Relaxed structures: P63/mmc Zr(0001) on F-43m BN(110)

8 cells of Zr(0001) on 8 of BN(110), with [1-540] along [3-3-2]; the film is strained by +3.6% and −1.9% in the plane and −0.8% along its normal. The learned potential PET-MAD placed the film on the substrate, for up to three pairs of terminations. DFT then relaxed up to 6 Å on each side of the interface, with the rest of the substrate held and the rest of the film rigid, and the same atoms of each slab alone.

The interface (B88N88Zr40), relaxed in r2SCAN+rVV10:
216
Lattice="-7.6592 -3.6106 0 5.1061 -7.2211 0 0 0 38.4" pbc="T T F"
N -3.83 -8.067 6.774
N -1.277 -8.067 6.774
N 1.276 -8.067 6.774
N -6.383 -4.456 6.774
N -3.83 -4.457 6.774
N -1.277 -4.457 6.774
N 1.276 -4.457 6.774
N -1.277 -0.846 6.774
B -2.554 -7.411 6.993
B -0.001 -7.411 6.993
B 2.553 -7.411 6.993
B -5.107 -3.8 6.993
B -2.554 -3.8 6.993
B -0.001 -3.8 6.993
B 2.553 -3.8 6.993
B -0.001 -0.19 6.993
N -2.553 -9.908 8.014
B -1.277 -9.031 7.997
N -5.106 -6.298 8.014
N -2.553 -6.298 8.014
N 0 -6.298 8.014
N 2.553 -6.298 8.014
B -3.83 -5.42 7.997
B -1.277 -5.42 7.997
B 1.276 -5.42 7.997
B 3.829 -5.42 7.997
N -5.106 -2.687 8.014
N -2.553 -2.687 8.014
N 0 -2.687 8.014
B -3.83 -1.809 7.997
B -1.277 -1.809 7.997
B 1.276 -1.809 7.997
N -3.83 -8.125 9.322
N -1.277 -8.125 9.322
N 1.276 -8.125 9.322
B -2.553 -7.225 9.338
B 0 -7.225 9.338
B 2.553 -7.225 9.338
N -6.383 -4.515 9.322
N -3.83 -4.515 9.322
N -1.277 -4.515 9.322
N 1.276 -4.515 9.322
B -5.106 -3.614 9.338
B -2.553 -3.614 9.338
B 0 -3.614 9.338
B 2.553 -3.614 9.338
N -1.277 -0.904 9.322
B 0 -0.004 9.338
N -2.553 -9.929 10.59
B -1.276 -9.026 10.59
N -5.106 -6.319 10.59
N -2.553 -6.319 10.59
N 0 -6.319 10.59
N 2.553 -6.319 10.59
B -3.83 -5.416 10.59
B -1.277 -5.416 10.59
B 1.276 -5.416 10.59
B 3.83 -5.416 10.59
N -5.106 -2.708 10.59
N -2.553 -2.708 10.59
N 0 -2.708 10.59
B -3.83 -1.805 10.59
B -1.276 -1.805 10.59
B 1.276 -1.805 10.59
N -3.83 -8.124 11.867
N -1.276 -8.124 11.867
N 1.276 -8.124 11.867
B -2.553 -7.221 11.867
B 0 -7.221 11.867
B 2.553 -7.221 11.867
N -6.383 -4.513 11.867
N -3.83 -4.513 11.867
N -1.276 -4.513 11.867
N 1.276 -4.513 11.867
B -5.106 -3.611 11.867
B -2.553 -3.611 11.867
B 0 -3.611 11.867
B 2.553 -3.611 11.867
N -1.276 -0.903 11.867
B 0 0 11.867
N -2.553 -9.929 13.143
B -1.276 -9.026 13.143
N -5.106 -6.319 13.143
N -2.553 -6.319 13.143
N 0 -6.319 13.143
N 2.553 -6.319 13.143
B -3.83 -5.416 13.143
B -1.277 -5.416 13.143
B 1.276 -5.416 13.143
B 3.83 -5.416 13.143
N -5.106 -2.708 13.143
N -2.553 -2.708 13.143
N 0 -2.708 13.143
B -3.83 -1.805 13.143
B -1.276 -1.805 13.143
B 1.276 -1.805 13.143
N -3.83 -8.124 14.42
N -1.276 -8.124 14.42
N 1.276 -8.124 14.42
B -2.553 -7.221 14.42
B 0 -7.221 14.42
B 2.553 -7.221 14.42
N -6.383 -4.513 14.42
N -3.83 -4.513 14.42
N -1.276 -4.513 14.42
N 1.276 -4.513 14.42
B -5.106 -3.611 14.42
B -2.553 -3.611 14.42
B 0 -3.611 14.42
B 2.553 -3.611 14.42
N -1.276 -0.903 14.42
B 0 0 14.42
N -2.553 -9.929 15.696
B -1.276 -9.026 15.696
N -5.106 -6.319 15.696
N -2.553 -6.319 15.696
N 0 -6.319 15.696
N 2.553 -6.319 15.696
B -3.83 -5.416 15.696
B -1.277 -5.416 15.696
B 1.276 -5.416 15.696
B 3.83 -5.416 15.696
N -5.106 -2.708 15.696
N -2.553 -2.708 15.696
N 0 -2.708 15.696
B -3.83 -1.805 15.696
B -1.276 -1.805 15.696
B 1.276 -1.805 15.696
B -7.651 -3.616 16.946
N -3.827 -8.124 16.973
N -1.273 -8.118 16.959
N 1.281 -8.12 16.988
B -5.103 -7.224 16.978
B -2.557 -7.222 16.972
B 0.004 -7.222 16.965
B 2.558 -7.223 16.962
N -6.381 -4.524 16.979
N -3.834 -4.518 16.969
N -1.281 -4.512 16.951
N 1.274 -4.508 16.979
B -5.101 -3.616 16.972
B -2.563 -3.62 16.972
B -0.008 -3.617 16.962
N -1.272 -0.906 16.972
N -2.547 -9.91 18.227
N -2.558 -6.324 18.245
N 0.009 -6.297 18.24
N 2.557 -6.285 18.247
B -1.3 -5.435 18.221
B -3.819 -9.008 18.282
B -1.258 -9.012 18.252
N -5.115 -6.338 18.271
B -3.849 -5.439 18.276
B 1.27 -5.399 18.264
N -5.109 -2.682 18.258
N -2.569 -2.693 18.277
N -0.02 -2.722 18.262
B -3.827 -1.813 18.271
B -1.285 -1.836 18.254
B 1.272 -1.847 18.281
B 0.004 -0.142 19.259
B 2.596 -7.265 19.405
N -1.313 -4.542 19.428
B -0.067 -3.738 19.427
N -3.799 -8.121 19.544
N -1.23 -8.105 19.477
B -2.499 -7.255 19.511
B 0.008 -7.224 19.456
N -6.414 -4.523 19.521
N -3.884 -4.502 19.459
B -2.607 -3.714 19.533
B 2.572 -3.692 19.519
B -5.152 -3.639 19.473
N -1.267 -0.861 19.516
N 1.317 -8.035 19.599
N 1.254 -4.486 19.593
Zr -0.264 -8.616 21.447
Zr 1.567 -6.174 21.395
Zr -1.372 -5.38 21.418
Zr -2.232 -1.943 21.36
Zr -7.481 -3.608 21.513
Zr 1.133 -2.997 21.511
Zr -4.248 -4.323 21.586
Zr -3.569 -7.547 21.68
Zr -0.929 -3.301 23.877
Zr 3.224 -7.338 23.973
Zr -0.016 -6.458 23.979
Zr -6.372 -4.656 24.033
Zr -4.024 -2.356 24.036
Zr -2.081 -8.81 24.052
Zr -3.094 -5.584 24.116
Zr 2.24 -4.286 24.059
Zr -2.527 -10.678 26.585
Zr -0.293 -8.421 26.585
Zr -3.484 -7.519 26.585
Zr 1.941 -6.165 26.585
Zr -1.25 -5.262 26.585
Zr -4.442 -4.359 26.585
Zr 0.984 -3.006 26.585
Zr -2.208 -2.103 26.585
Zr -2.176 -8.785 29.179
Zr 3.25 -7.431 29.179
Zr 0.058 -6.529 29.179
Zr -3.133 -5.626 29.179
Zr -6.324 -4.723 29.179
Zr 2.292 -4.272 29.179
Zr -0.899 -3.369 29.179
Zr -4.09 -2.467 29.179
Zr -2.538 -10.654 31.588
Zr -0.304 -8.398 31.588
Zr -3.495 -7.495 31.588
Zr 1.93 -6.141 31.588
Zr -1.261 -5.238 31.588
Zr -4.452 -4.336 31.588
Zr 0.973 -2.982 31.588
Zr -2.218 -2.079 31.588

The strained slab of P63/mmc Zr(0001) alone (Zr40), relaxed in r2SCAN+rVV10:
40
Lattice="-7.6592 -3.6106 0 5.1061 -7.2211 0 0 0 23.04" pbc="T T F"
Zr -0.477 -8.457 6.509
Zr -3.674 -7.553 6.506
Zr 4.944 -7.12 6.512
Zr 1.751 -6.215 6.51
Zr -1.438 -5.312 6.513
Zr -4.63 -4.408 6.512
Zr 0.797 -3.041 6.512
Zr -2.395 -2.141 6.507
Zr -2.342 -8.834 8.914
Zr 3.081 -7.482 8.922
Zr -0.109 -6.578 8.925
Zr -3.301 -5.677 8.922
Zr -6.492 -4.771 8.926
Zr 2.126 -4.325 8.918
Zr -1.069 -3.419 8.918
Zr -4.257 -2.516 8.917
Zr -0.438 -8.497 11.52
Zr -3.629 -7.594 11.52
Zr 4.987 -7.143 11.52
Zr 1.796 -6.24 11.52
Zr -1.395 -5.337 11.52
Zr -4.587 -4.435 11.52
Zr 0.839 -3.081 11.52
Zr -2.353 -2.178 11.52
Zr -2.321 -8.86 14.114
Zr 3.105 -7.506 14.114
Zr -0.087 -6.604 14.114
Zr -3.278 -5.701 14.114
Zr -6.469 -4.798 14.114
Zr 2.147 -4.347 14.114
Zr -1.044 -3.445 14.114
Zr -4.235 -2.542 14.114
Zr -0.449 -8.473 16.524
Zr -3.64 -7.57 16.524
Zr 4.976 -7.119 16.524
Zr 1.785 -6.216 16.524
Zr -1.406 -5.314 16.524
Zr -4.597 -4.411 16.524
Zr 0.828 -3.057 16.524
Zr -2.363 -2.154 16.524
